Relaxed structures from a DFT study of these cases:
- H2O adsorbed on a full inhibitor layer of butanethiol (bound by BuSH → C4H9* + S* + ½ H2; 2.7 per nm²) on bare W(110)
- the reaction C4H9* + H2O → C4H10 + OH* at a full inhibitor layer of butanethiol (bound by BuSH → C4H9* + S* + ½ H2; 2.7 per nm²) on bare W(110)

They can include metastable forms and reference structures, such as a clean host or a free molecule. Learned potentials proposed many of the starting structures, and made any amorphous part.

A slab (C16H36S4W84), relaxed in r2SCAN+rVV10 with the first 42 atoms held:
140
Lattice="12.9382 0 0 -5.9863 11.47 0 0 0 27.5" pbc="T T F"
W 3.862 0.273 6
W 11.586 0.819 6
W 6.373 1.365 6
W 1.159 1.912 6
W 8.883 2.458 6
W 3.669 3.004 6
W -1.545 3.55 6
W 6.179 4.096 6
W 0.965 4.643 6
W 8.69 5.189 6
W 3.476 5.735 6
W -1.738 6.281 6
W 5.986 6.827 6
W 0.772 7.374 6
W 8.497 7.92 6
W 3.283 8.466 6
W -1.931 9.012 6
W 5.793 9.558 6
W 0.579 10.104 6
W -4.635 10.651 6
W 3.09 11.197 6
W 0 0 8.235
W 7.724 0.546 8.235
W 2.51 1.092 8.235
W 10.235 1.639 8.235
W 5.021 2.185 8.235
W -0.193 2.731 8.235
W 7.531 3.277 8.235
W 2.317 3.823 8.235
W 10.042 4.37 8.235
W 4.828 4.916 8.235
W -0.386 5.462 8.235
W 7.338 6.008 8.235
W 2.124 6.554 8.235
W -3.09 7.101 8.235
W 4.635 7.647 8.235
W -0.579 8.193 8.235
W 7.145 8.739 8.235
W 1.931 9.285 8.235
W -3.283 9.832 8.235
W 4.441 10.378 8.235
W -0.772 10.924 8.235
W -1.536 3.537 10.412
W 0.574 10.114 10.445
W 3.87 0.267 10.471
W 11.588 0.82 10.472
W 6.368 1.364 10.468
W 1.163 1.906 10.476
W 8.883 2.451 10.477
W 3.671 2.986 10.495
W 6.186 4.108 10.492
W 0.977 4.636 10.462
W 8.704 5.194 10.464
W 3.473 5.752 10.497
W -1.742 6.284 10.493
W 5.968 6.833 10.464
W 0.77 7.369 10.482
W 8.483 7.916 10.482
W 3.268 8.472 10.46
W -1.945 9.004 10.492
W 5.784 9.556 10.474
W -4.627 10.658 10.496
W 3.089 11.202 10.472
W 7.788 0.516 12.646
W -0.197 2.74 12.621
W 7.549 3.239 12.635
W 10.057 4.313 12.594
W -0.429 5.45 12.638
W 7.136 8.753 12.637
W 1.915 9.245 12.604
W 4.456 10.406 12.634
W -0.78 10.925 12.62
W 2.577 1.085 12.694
W 10.277 1.625 12.697
W 5.083 2.204 12.724
W 2.344 3.871 12.65
W 4.781 4.879 12.65
W 7.331 6.059 12.69
W 2.094 6.56 12.711
W -3.119 7.097 12.718
W 4.625 7.703 12.727
W -0.59 8.263 12.654
W -3.339 9.79 12.735
W -5.947 11.447 12.67
C 9.479 0.355 14.39
C 4.379 0.889 14.398
S 1.392 2.456 14.405
S 8.526 4.695 14.382
S 5.649 6.255 14.433
S -1.388 6.825 14.417
C 2.721 7.924 14.433
C -5.093 9.955 14.433
H 10.585 2.301 14.591
H 5.518 2.82 14.612
H 1.634 5.944 14.571
H 2.243 8.935 14.644
H 8.382 0.216 14.651
H 3.312 0.733 14.689
H -2.831 9.837 14.714
H 3.959 10.844 14.709
H -5.668 10.891 14.705
H -1.12 11.379 14.69
H 3.752 8.057 14.823
H 7.174 9.144 14.817
C 10.044 1.495 15.224
C 4.941 2.022 15.237
C 1.979 6.856 15.216
C -3.822 9.94 15.285
H 1.015 7.255 15.541
H 9.22 2.081 15.643
H 4.12 2.607 15.661
H 11.894 0.597 15.804
H 6.752 1.049 15.808
H -3.874 7.857 15.807
H -3.71 10.909 15.781
H 3.597 5.673 15.992
C 11.065 1.125 16.287
C 5.94 1.595 16.303
H -0.914 3.064 16.313
C -3.785 8.82 16.32
H 6.992 3.483 16.43
C 2.719 6.197 16.374
H 1.461 4.437 16.47
H -1.63 8.797 16.524
H 10.602 0.42 16.988
H 5.441 0.882 16.969
C 11.579 2.357 17.018
H 3.085 6.986 17.041
H 8.27 8.923 16.961
C 6.486 2.775 17.091
C 1.813 5.234 17.129
C -2.517 8.869 17.159
H 10.765 2.872 17.536
H 0.934 5.748 17.528
H 5.682 3.313 17.598
H -2.456 9.805 17.722
H -0.599 2.096 17.755
H 7.202 2.449 17.848
H -2.482 8.044 17.871
H 2.34 4.769 17.964

A slab (C16H38OS4W84), relaxed in r2SCAN+rVV10 with the first 42 atoms held:
143
Lattice="12.9382 0 0 -5.9863 11.47 0 0 0 27.5" pbc="T T F"
W 3.862 0.273 6
W 11.586 0.819 6
W 6.373 1.365 6
W 1.159 1.912 6
W 8.883 2.458 6
W 3.669 3.004 6
W -1.545 3.55 6
W 6.179 4.096 6
W 0.965 4.643 6
W 8.69 5.189 6
W 3.476 5.735 6
W -1.738 6.281 6
W 5.986 6.827 6
W 0.772 7.374 6
W 8.497 7.92 6
W 3.283 8.466 6
W -1.931 9.012 6
W 5.793 9.558 6
W 0.579 10.104 6
W -4.635 10.651 6
W 3.09 11.197 6
W 0 0 8.235
W 7.724 0.546 8.235
W 2.51 1.092 8.235
W 10.235 1.639 8.235
W 5.021 2.185 8.235
W -0.193 2.731 8.235
W 7.531 3.277 8.235
W 2.317 3.823 8.235
W 10.042 4.37 8.235
W 4.828 4.916 8.235
W -0.386 5.462 8.235
W 7.338 6.008 8.235
W 2.124 6.554 8.235
W -3.09 7.101 8.235
W 4.635 7.647 8.235
W -0.579 8.193 8.235
W 7.145 8.739 8.235
W 1.931 9.285 8.235
W -3.283 9.832 8.235
W 4.441 10.378 8.235
W -0.772 10.924 8.235
W -1.546 3.553 10.402
W 3.878 0.262 10.463
W 11.59 0.821 10.483
W 6.37 1.357 10.462
W 1.166 1.911 10.471
W 8.882 2.451 10.473
W 3.667 2.978 10.481
W 6.186 4.106 10.487
W 0.977 4.632 10.471
W 8.698 5.197 10.47
W 3.464 5.727 10.497
W -1.742 6.286 10.486
W 5.971 6.835 10.452
W 0.771 7.378 10.476
W 8.485 7.921 10.475
W 3.266 8.472 10.464
W -1.944 9.012 10.484
W 5.794 9.572 10.475
W 0.589 10.098 10.462
W -4.632 10.672 10.511
W 3.096 11.195 10.481
W 7.772 0.529 12.628
W -0.235 2.791 12.583
W 7.542 3.234 12.637
W 10.037 4.328 12.61
W 4.802 4.866 12.601
W -0.45 5.454 12.645
W 7.154 8.743 12.607
W 4.45 10.372 12.644
W -0.782 10.929 12.625
W 0.072 0.036 12.744
W 2.62 1.109 12.668
W 10.26 1.626 12.679
W 5.066 2.204 12.717
W 7.35 6.049 12.711
W 2.137 6.506 12.662
W -3.107 7.125 12.703
W 4.658 7.687 12.66
W -0.575 8.258 12.656
W 1.902 9.201 12.685
W -3.33 9.797 12.73
W 2.279 3.865 12.773
C 9.439 0.332 14.339
C 4.385 0.902 14.417
S 1.063 1.915 14.378
S 8.48 4.644 14.409
S 5.571 6.289 14.421
S -1.395 6.854 14.425
C -5.082 9.897 14.425
H 8.341 0.187 14.604
H 10.594 2.229 14.635
H 5.563 2.797 14.65
H 2.609 6.292 14.636
H 3.334 0.739 14.728
C 2.338 5.18 14.678
H -2.824 9.851 14.72
H 3.901 10.81 14.663
H 7.226 10.787 14.723
H -1.107 11.383 14.682
H 7.217 9.049 14.781
O 1.962 9.222 15.027
H 3.307 4.842 15.066
C 9.999 1.44 15.224
H 2.638 8.535 15.156
H 1.106 8.79 15.186
C 4.98 2.015 15.267
C -3.819 9.931 15.285
H 0.411 4.455 15.405
H 9.174 2.038 15.622
H 4.171 2.606 15.707
H 6.772 0.996 15.827
C 1.27 5.024 15.775
H -3.823 7.857 15.841
H -3.745 10.912 15.767
H 11.76 0.415 15.878
H 0.865 6.011 16.035
C 10.94 0.984 16.328
C 5.964 1.543 16.328
C -3.761 8.83 16.338
H -0.912 2.847 16.476
H 7.042 3.412 16.518
H -1.608 8.854 16.555
H 2.236 3.389 16.782
H 10.394 0.291 16.979
H 5.449 0.819 16.971
C 1.816 4.369 17.043
H -4.65 8.922 16.971
C 11.485 2.157 17.127
H 3.733 5.408 17.125
C 6.522 2.692 17.154
C -2.5 8.924 17.184
H 10.676 2.716 17.605
H 5.72 3.225 17.672
H 0.982 4.168 17.724
H -2.46 9.873 17.725
C 2.863 5.214 17.758
H -0.765 1.823 17.906
H 7.227 2.333 17.907
H -2.452 8.116 17.915
H 2.444 6.183 18.046
H 3.22 4.725 18.667

A slab (C16H36S4W84), relaxed in r2SCAN+rVV10 with the first 42 atoms held:
140
Lattice="12.9382 0 0 -5.9863 11.47 0 0 0 27.5" pbc="T T F"
W 3.862 0.273 6
W 11.586 0.819 6
W 6.373 1.365 6
W 1.159 1.912 6
W 8.883 2.458 6
W 3.669 3.004 6
W -1.545 3.55 6
W 6.179 4.096 6
W 0.965 4.643 6
W 8.69 5.189 6
W 3.476 5.735 6
W -1.738 6.281 6
W 5.986 6.827 6
W 0.772 7.374 6
W 8.497 7.92 6
W 3.283 8.466 6
W -1.931 9.012 6
W 5.793 9.558 6
W 0.579 10.104 6
W -4.635 10.651 6
W 3.09 11.197 6
W 0 0 8.235
W 7.724 0.546 8.235
W 2.51 1.092 8.235
W 10.235 1.639 8.235
W 5.021 2.185 8.235
W -0.193 2.731 8.235
W 7.531 3.277 8.235
W 2.317 3.823 8.235
W 10.042 4.37 8.235
W 4.828 4.916 8.235
W -0.386 5.462 8.235
W 7.338 6.008 8.235
W 2.124 6.554 8.235
W -3.09 7.101 8.235
W 4.635 7.647 8.235
W -0.579 8.193 8.235
W 7.145 8.739 8.235
W 1.931 9.285 8.235
W -3.283 9.832 8.235
W 4.441 10.378 8.235
W -0.772 10.924 8.235
W -1.536 3.537 10.412
W 0.574 10.113 10.445
W 3.87 0.267 10.471
W 11.588 0.82 10.472
W 6.368 1.363 10.468
W 1.163 1.906 10.477
W 8.884 2.451 10.478
W 3.67 2.985 10.495
W 6.186 4.108 10.493
W 0.977 4.636 10.463
W 8.704 5.194 10.465
W 3.473 5.752 10.497
W -1.742 6.283 10.492
W 5.968 6.834 10.465
W 0.77 7.369 10.481
W 8.483 7.916 10.482
W 3.267 8.472 10.46
W -1.945 9.004 10.492
W 5.784 9.556 10.474
W -4.628 10.658 10.496
W 3.089 11.202 10.472
W 7.788 0.516 12.646
W -0.197 2.739 12.621
W 7.549 3.237 12.634
W 10.056 4.315 12.597
W -0.429 5.45 12.638
W 7.138 8.752 12.638
W 1.914 9.244 12.605
W 4.457 10.406 12.634
W -0.78 10.925 12.62
W 2.578 1.085 12.694
W 10.278 1.625 12.697
W 5.082 2.203 12.724
W 2.344 3.872 12.65
W 4.781 4.878 12.651
W 7.333 6.057 12.691
W 2.094 6.559 12.712
W -3.117 7.1 12.715
W 4.625 7.703 12.726
W -0.591 8.263 12.654
W -3.339 9.791 12.734
W -5.948 11.446 12.67
C 9.479 0.354 14.389
C 4.379 0.89 14.397
S 1.393 2.459 14.406
S 8.521 4.685 14.384
S 5.65 6.257 14.432
S -1.39 6.823 14.417
C 2.718 7.925 14.434
C -5.091 9.955 14.433
H 10.584 2.3 14.591
H 5.517 2.82 14.614
H 1.648 5.938 14.575
H 2.238 8.935 14.645
H 8.382 0.216 14.65
H 3.312 0.733 14.689
H -2.83 9.84 14.713
H 3.958 10.843 14.708
H -5.668 10.892 14.704
H -1.119 11.379 14.689
H 3.749 8.059 14.825
H 7.175 9.145 14.818
C 10.043 1.494 15.223
C 4.941 2.022 15.238
C 1.979 6.856 15.218
C -3.82 9.942 15.285
H 1.009 7.249 15.534
H 9.219 2.08 15.643
H 4.119 2.606 15.662
H 11.891 0.592 15.805
H 6.755 1.054 15.809
H -3.869 7.861 15.811
H -3.71 10.912 15.779
H 3.613 5.71 16.015
C 11.063 1.123 16.287
C 5.939 1.594 16.304
H -0.906 3.057 16.311
C -3.781 8.825 16.322
H 6.986 3.485 16.444
C 2.717 6.213 16.385
H 1.51 4.417 16.469
H -1.625 8.805 16.521
H 10.598 0.421 16.989
H 5.442 0.876 16.965
C 11.581 2.355 17.016
H 8.275 8.928 16.964
C 6.479 2.773 17.099
C 1.825 5.229 17.129
H 3.054 7.011 17.056
C -2.511 8.878 17.158
H 10.769 2.874 17.531
H 0.923 5.72 17.506
H 5.67 3.305 17.606
H -2.45 9.814 17.719
H -0.599 2.092 17.756
H 7.191 2.445 17.858
H -2.473 8.054 17.872
H 2.348 4.786 17.979

A slab (C16H36S4W84), relaxed in r2SCAN+rVV10 with the first 42 atoms held:
140
Lattice="12.9382 0 0 -5.9863 11.47 0 0 0 27.5" pbc="T T F"
W 3.862 0.273 6
W 11.586 0.819 6
W 6.373 1.365 6
W 1.159 1.912 6
W 8.883 2.458 6
W 3.669 3.004 6
W -1.545 3.55 6
W 6.179 4.096 6
W 0.965 4.643 6
W 8.69 5.189 6
W 3.476 5.735 6
W -1.738 6.281 6
W 5.986 6.827 6
W 0.772 7.374 6
W 8.497 7.92 6
W 3.283 8.466 6
W -1.931 9.012 6
W 5.793 9.558 6
W 0.579 10.104 6
W -4.635 10.651 6
W 3.09 11.197 6
W 0 0 8.235
W 7.724 0.546 8.235
W 2.51 1.092 8.235
W 10.235 1.639 8.235
W 5.021 2.185 8.235
W -0.193 2.731 8.235
W 7.531 3.277 8.235
W 2.317 3.823 8.235
W 10.042 4.37 8.235
W 4.828 4.916 8.235
W -0.386 5.462 8.235
W 7.338 6.008 8.235
W 2.124 6.554 8.235
W -3.09 7.101 8.235
W 4.635 7.647 8.235
W -0.579 8.193 8.235
W 7.145 8.739 8.235
W 1.931 9.285 8.235
W -3.283 9.832 8.235
W 4.441 10.378 8.235
W -0.772 10.924 8.235
W -1.547 3.552 10.405
W 3.878 0.263 10.463
W 11.592 0.822 10.486
W 6.37 1.355 10.463
W 1.165 1.912 10.475
W 8.882 2.451 10.475
W 3.664 2.981 10.49
W 6.188 4.103 10.486
W 0.983 4.637 10.484
W 8.699 5.196 10.467
W 3.462 5.731 10.503
W -1.741 6.287 10.488
W 5.969 6.833 10.452
W 0.768 7.368 10.471
W 8.481 7.923 10.47
W 3.264 8.467 10.459
W -1.944 9.012 10.485
W 5.791 9.574 10.477
W 0.586 10.095 10.456
W -4.634 10.672 10.51
W 3.102 11.205 10.474
W 7.775 0.514 12.639
W -0.241 2.789 12.589
W 7.54 3.225 12.633
W 10.034 4.326 12.614
W 4.805 4.862 12.599
W -0.449 5.448 12.648
W 7.149 8.744 12.609
W 1.912 9.192 12.593
W -0.773 10.917 12.626
W 0.068 0.033 12.745
W 2.622 1.095 12.667
W 10.26 1.622 12.687
W 5.075 2.192 12.724
W 7.35 6.051 12.703
W 2.109 6.506 12.728
W -3.114 7.132 12.684
W 4.631 7.689 12.657
W -0.562 8.248 12.674
W -3.331 9.797 12.727
W 4.436 10.369 12.651
W 2.295 3.85 12.758
C 9.447 0.323 14.363
C 4.398 0.873 14.412
S 1.066 1.917 14.379
S 8.465 4.63 14.404
S 5.571 6.287 14.403
S -1.451 6.827 14.406
C -5.087 9.891 14.431
H 8.345 0.183 14.621
H 10.585 2.238 14.629
H 5.575 2.773 14.649
H 3.345 0.721 14.725
C 2.261 5.376 14.7
H -2.825 9.844 14.713
H 3.908 10.804 14.691
H 7.225 10.783 14.731
H -1.104 11.35 14.679
H 2.791 4.376 14.777
H 7.214 9.045 14.791
H 3.098 6.026 14.999
C 10.002 1.445 15.231
C 5.002 1.978 15.264
C -3.817 9.925 15.282
H 9.175 2.041 15.629
H 0.426 4.666 15.594
H 4.197 2.557 15.719
H 0.678 6.393 15.72
H 6.806 0.966 15.79
C 1.189 5.43 15.784
H -3.82 7.85 15.836
H -3.74 10.905 15.764
H 11.783 0.453 15.884
C 10.96 1.019 16.333
C 6 1.498 16.308
C -3.748 8.823 16.334
H -0.915 2.9 16.444
H 7.052 3.381 16.521
H -1.591 8.846 16.525
H 5.497 0.76 16.943
H 3.465 4.027 16.939
H 10.429 0.33 17
H -4.631 8.916 16.977
C 11.497 2.212 17.109
C 6.558 2.635 17.149
H 1.954 3.126 17.129
C 1.727 5.286 17.211
C -2.476 8.914 17.162
H 2.363 6.15 17.438
C 2.51 4.006 17.467
H 10.685 2.767 17.585
H 5.762 3.141 17.701
H -2.431 9.86 17.708
H -0.743 1.899 17.887
H 7.286 2.268 17.875
H 0.876 5.342 17.898
H -2.421 8.103 17.89
H 2.732 3.88 18.529

A slab (C12H28OS4W84), relaxed in r2SCAN+rVV10 with the first 42 atoms held:
129
Lattice="12.9382 0 0 -5.9863 11.47 0 0 0 27.5" pbc="T T F"
W 3.862 0.273 6
W 11.586 0.819 6
W 6.373 1.365 6
W 1.159 1.912 6
W 8.883 2.458 6
W 3.669 3.004 6
W -1.545 3.55 6
W 6.179 4.096 6
W 0.965 4.643 6
W 8.69 5.189 6
W 3.476 5.735 6
W -1.738 6.281 6
W 5.986 6.827 6
W 0.772 7.374 6
W 8.497 7.92 6
W 3.283 8.466 6
W -1.931 9.012 6
W 5.793 9.558 6
W 0.579 10.104 6
W -4.635 10.651 6
W 3.09 11.197 6
W 0 0 8.235
W 7.724 0.546 8.235
W 2.51 1.092 8.235
W 10.235 1.639 8.235
W 5.021 2.185 8.235
W -0.193 2.731 8.235
W 7.531 3.277 8.235
W 2.317 3.823 8.235
W 10.042 4.37 8.235
W 4.828 4.916 8.235
W -0.386 5.462 8.235
W 7.338 6.008 8.235
W 2.124 6.554 8.235
W -3.09 7.101 8.235
W 4.635 7.647 8.235
W -0.579 8.193 8.235
W 7.145 8.739 8.235
W 1.931 9.285 8.235
W -3.283 9.832 8.235
W 4.441 10.378 8.235
W -0.772 10.924 8.235
W -1.547 3.55 10.442
W 0.979 4.623 10.433
W 3.281 8.488 10.439
W 3.865 0.264 10.469
W 11.578 0.823 10.477
W 6.365 1.357 10.457
W 1.16 1.908 10.476
W 8.892 2.462 10.489
W 3.671 2.981 10.487
W 6.19 4.109 10.491
W 8.706 5.192 10.494
W 3.479 5.742 10.479
W -1.736 6.284 10.483
W 5.982 6.834 10.47
W 0.769 7.376 10.492
W 8.479 7.926 10.464
W -1.938 9.01 10.482
W 5.783 9.564 10.472
W 0.577 10.085 10.484
W -4.637 10.663 10.49
W 3.086 11.197 10.476
W 7.758 0.512 12.646
W -0.189 2.71 12.623
W 7.526 3.201 12.625
W 4.779 4.885 12.647
W -0.318 5.434 12.616
W 2.124 6.503 12.583
W -3.103 7.175 12.643
W 7.148 8.748 12.629
W 4.39 10.35 12.643
W -0.824 10.945 12.607
W 2.558 1.096 12.698
W 10.274 1.637 12.702
W 5.064 2.215 12.72
W 2.331 3.872 12.666
W 10.065 4.398 12.706
W 7.375 6.043 12.733
W 4.622 7.699 12.658
W -0.581 8.187 12.741
W 1.894 9.24 12.682
W -3.328 9.801 12.723
W -5.964 11.444 12.664
C 9.461 0.338 14.369
C 4.352 0.9 14.389
S 1.391 2.472 14.422
S 8.344 4.511 14.43
S -1.69 6.296 14.372
S 5.573 6.341 14.42
O 0.799 8.663 14.393
C -5.12 9.957 14.439
H 8.351 0.217 14.619
H 10.557 2.297 14.58
H 5.5 2.82 14.632
H 3.292 0.736 14.697
H -2.848 9.905 14.684
H 3.915 10.821 14.706
H -5.687 10.898 14.706
H -1.138 11.385 14.666
H 7.152 9.152 14.837
H 0.55 9.468 14.869
C 10.016 1.476 15.207
C 4.921 2.021 15.244
C -3.836 9.937 15.271
H 9.189 2.059 15.623
H 4.101 2.6 15.674
H -3.905 7.832 15.677
H 11.868 0.586 15.803
H 6.751 1.074 15.805
H -3.739 10.882 15.815
H -1.58 8.623 16.228
C -3.74 8.76 16.235
C 11.036 1.119 16.275
C 5.909 1.564 16.309
H -0.928 3.053 16.282
H 6.895 3.473 16.584
H 5.416 0.799 16.92
C -2.398 8.72 16.948
H 10.57 0.425 16.983
C 11.545 2.363 16.99
H -4.558 8.844 16.958
C 6.398 2.708 17.184
H 10.726 2.893 17.482
H -2.235 9.631 17.532
H -2.335 7.868 17.626
H -0.65 2.111 17.747
H 5.565 3.183 17.706
H 7.107 2.353 17.935

A slab (C12H28OS4W84), relaxed in r2SCAN+rVV10 with the first 42 atoms held:
129
Lattice="12.9382 0 0 -5.9863 11.47 0 0 0 27.5" pbc="T T F"
W 3.862 0.273 6
W 11.586 0.819 6
W 6.373 1.366 6
W 1.159 1.912 6
W 8.883 2.458 6
W 3.669 3.004 6
W -1.545 3.55 6
W 6.18 4.096 6
W 0.966 4.643 6
W 8.69 5.189 6
W 3.476 5.735 6
W -1.738 6.281 6
W 5.986 6.827 6
W 0.772 7.374 6
W 8.497 7.92 6
W 3.283 8.466 6
W -1.931 9.012 6
W 5.793 9.558 6
W 0.579 10.104 6
W -4.635 10.651 6
W 3.09 11.197 6
W 0 0 8.235
W 7.724 0.546 8.235
W 2.51 1.092 8.235
W 10.235 1.639 8.235
W 5.021 2.185 8.235
W -0.193 2.731 8.235
W 7.531 3.277 8.235
W 2.317 3.823 8.235
W 10.042 4.37 8.235
W 4.828 4.916 8.235
W -0.386 5.462 8.235
W 7.338 6.008 8.235
W 2.124 6.554 8.235
W -3.09 7.1 8.235
W 4.635 7.647 8.235
W -0.579 8.193 8.235
W 7.145 8.739 8.235
W 1.931 9.285 8.235
W -3.283 9.832 8.235
W 4.442 10.378 8.235
W -0.772 10.924 8.235
W -1.547 3.541 10.42
W 3.872 0.265 10.469
W 11.588 0.819 10.474
W 6.363 1.357 10.465
W 1.16 1.905 10.477
W 8.882 2.454 10.478
W 3.665 2.982 10.491
W 6.182 4.105 10.491
W 0.972 4.629 10.464
W 8.695 5.192 10.472
W 3.469 5.73 10.477
W -1.74 6.285 10.493
W 5.971 6.834 10.464
W 0.766 7.355 10.508
W 8.481 7.917 10.467
W 3.27 8.477 10.455
W -1.943 9.008 10.484
W 5.787 9.566 10.47
W 0.577 10.09 10.474
W -4.629 10.658 10.496
W 3.096 11.212 10.459
W 7.764 0.51 12.645
W -0.207 2.718 12.626
W 7.522 3.217 12.631
W 10.029 4.336 12.627
W 4.751 4.89 12.648
W -0.441 5.39 12.647
W 4.644 7.695 12.643
W 7.163 8.747 12.63
W 1.958 9.3 12.593
W 4.413 10.346 12.641
W -0.786 10.932 12.638
W 2.577 1.081 12.696
W 10.27 1.611 12.693
W 5.067 2.214 12.723
W 2.31 3.89 12.672
W 7.352 6.042 12.708
W 2.076 6.513 12.661
W -3.099 7.109 12.684
W -0.617 8.239 12.746
W -3.311 9.786 12.71
W -5.947 11.436 12.672
O 1.234 7.988 14.044
C 9.472 0.353 14.388
C 4.363 0.893 14.395
S 1.371 2.433 14.412
S 8.424 4.585 14.412
S 5.564 6.326 14.417
S -1.469 6.714 14.439
C -5.122 9.946 14.442
H 8.368 0.226 14.64
H 10.582 2.296 14.575
H 5.498 2.823 14.626
H 3.3 0.727 14.695
H -2.864 9.834 14.722
H 3.929 10.84 14.722
H 7.24 10.881 14.713
H -1.128 11.382 14.686
H 7.144 9.142 14.834
H 1.212 8.03 15.005
C 10.036 1.495 15.214
C 4.924 2.023 15.243
C -3.849 9.932 15.293
H 9.215 2.089 15.627
H 4.101 2.602 15.669
H 11.885 0.599 15.808
H 6.748 1.069 15.807
H -3.903 7.848 15.805
H -3.739 10.9 15.793
C 11.052 1.128 16.284
C 5.918 1.581 16.308
H -0.919 3.064 16.32
C -3.814 8.809 16.323
H 6.927 3.486 16.522
H -1.661 8.785 16.526
H 5.424 0.835 16.942
H 10.584 0.424 16.981
C 11.559 2.36 17.018
H 8.24 8.907 16.964
C 6.429 2.741 17.147
C -2.547 8.853 17.163
H 10.739 2.878 17.522
H 5.607 3.24 17.667
H -2.485 9.785 17.732
H -0.632 2.097 17.768
H 7.142 2.399 17.899
H -2.51 8.023 17.869
